Relaxed surfaces of Ni11Ge2BTe3 (Amm2)

Miller indices refer to the conventional cell with roughly a = 5.2 Å, b = 5.2 Å, c = 19.1 Å. A slab's termination, or an adsorbate's site, needn't be the most stable one. Unless it was free, the lattice is the bulk crystal's, which may come from another functional.

A (001) slab (2 B, 4 Ge, 22 Ni and 6 Te atoms, net moment 1.6 μB), relaxed in r2SCAN with the first 13 atoms held:
34
Lattice="5.1681 0 0 0 5.1801 0 0 0 30.9161" pbc="T T F"
Ni 1.303 1.296 12.49
Ni 3.865 1.296 12.49
Ni 1.303 3.884 12.49
Ni 3.865 3.884 12.49
B 0 0 12.981
Te 2.584 2.59 14.187
Ni 2.584 2.59 16.729
Te 2.584 0 16.965
Te 0 2.59 16.994
Ni 1.309 1.294 18.721
Ni 3.859 1.294 18.721
Ni 1.309 3.886 18.721
Ni 3.859 3.886 18.721
Te 0 0 7.329
Ni 0 2.59 7.418
Te 2.584 2.59 7.351
Ni 1.295 1.276 9.126
Ni 3.874 1.276 9.126
Ni 1.295 3.904 9.126
Ni 3.874 3.904 9.126
Ni 0 0 10.83
Ge 2.584 0 10.783
Ge 0 2.59 10.807
Ni 2.584 2.59 10.758
Ge 0 0 20.351
Ni 2.584 0 20.43
Ni 0 2.59 20.362
Ge 2.584 2.59 20.41
Ni 1.277 1.301 22.087
Ni 3.891 1.301 22.087
Ni 1.277 3.879 22.087
Ni 3.891 3.879 22.087
B 2.584 0 22.553
Te 0 2.59 23.8
